Relaxed crystal structures

CrMn4SiB2 (I4/mcm), relaxed in r2SCAN:
{"group": "I4/mcm", "cell": {"a": 5.625, "c": 10.414}, "sites": [["Cr", "4c", 0, 0, 0], ["Mn", "16l", 0.169, 0.669, 0.1368], ["Si", "4a", 0, 0, 0.25], ["B", "8h", 0.3817, 0.8817, 0]]}

Mn2GeAs3 (Imm2), relaxed in r2SCAN:
{"group": "Imm2", "cell": {"a": 12.403, "b": 3.826, "c": 5.898}, "sites": [["Ge", "2a", 0, 0, 0], ["Mn", "4c", 0.3334, 0, 1.0067], ["As", "2b", 0, 0.5, 0.2573], ["As", "4c", 0.1635, 0, 0.7744]]}

LiMn2Te3 (Imm2), relaxed in r2SCAN:
{"group": "Imm2", "cell": {"a": 13.406, "b": 4.367, "c": 6.357}, "sites": [["Li", "2a", 0, 0, 0], ["Mn", "4c", 0.3343, 0, -0.0046], ["Te", "2b", 0, 0.5, 0.2662], ["Te", "4c", 0.17, 0, 0.7467]]}

TcMn3Si4 (R3), relaxed in r2SCAN:
{"group": "R3", "cell": {"a": 6.584, "c": 8.026}, "sites": [["Tc", "3a", 0, 0, 0.137], ["Mn", "9b", 0.3548, 0.4332, 0.2901], ["Si", "3a", 0, 0, 0.8443], ["Si", "9b", 0.9611, 0.2252, 0.3872]]}

V4Mn3Al (R3m), relaxed in r2SCAN:
{"group": "R3m", "cell": {"a": 4.196, "c": 20.815}, "sites": [["Al", "3a", 0, 0, 0], ["Mn", "3a", 0, 0, 0.1254], ["V", "3a", 0, 0, 0.2541], ["Mn", "3a", 0, 0, 0.3778], ["V", "3a", 0, 0, 0.4985], ["Mn", "3a", 0, 0, 0.6219], ["V", "3a", 0, 0, 0.7445], ["V", "3a", 0, 0, 0.8729]]}

V4Mn3Al (R3m), no spin, relaxed in r2SCAN:
{"group": "R3m", "cell": {"a": 4.073, "c": 20.201}, "sites": [["Al", "3a", 0, 0, 0], ["Mn", "3a", 0, 0, 0.1256], ["V", "3a", 0, 0, 0.2528], ["Mn", "3a", 0, 0, 0.3767], ["V", "3a", 0, 0, 0.4945], ["Mn", "3a", 0, 0, 0.6174], ["V", "3a", 0, 0, 0.7415], ["V", "3a", 0, 0, 0.8707]]}

VMoMn2Si2 (P-62m), relaxed in r2SCAN:
{"group": "P-62m", "cell": {"a": 6.367, "c": 6.73}, "sites": [["Mo", "3f", 0.5909, 0, 0], ["V", "3g", 0.5945, 0, 0.5], ["Mn", "6i", 0.2549, 0, 0.2533], ["Si", "4h", "1/3", "2/3", 0.2572], ["Si", "1a", 0, 0, 0], ["Si", "1b", 0, 0, 0.5]]}
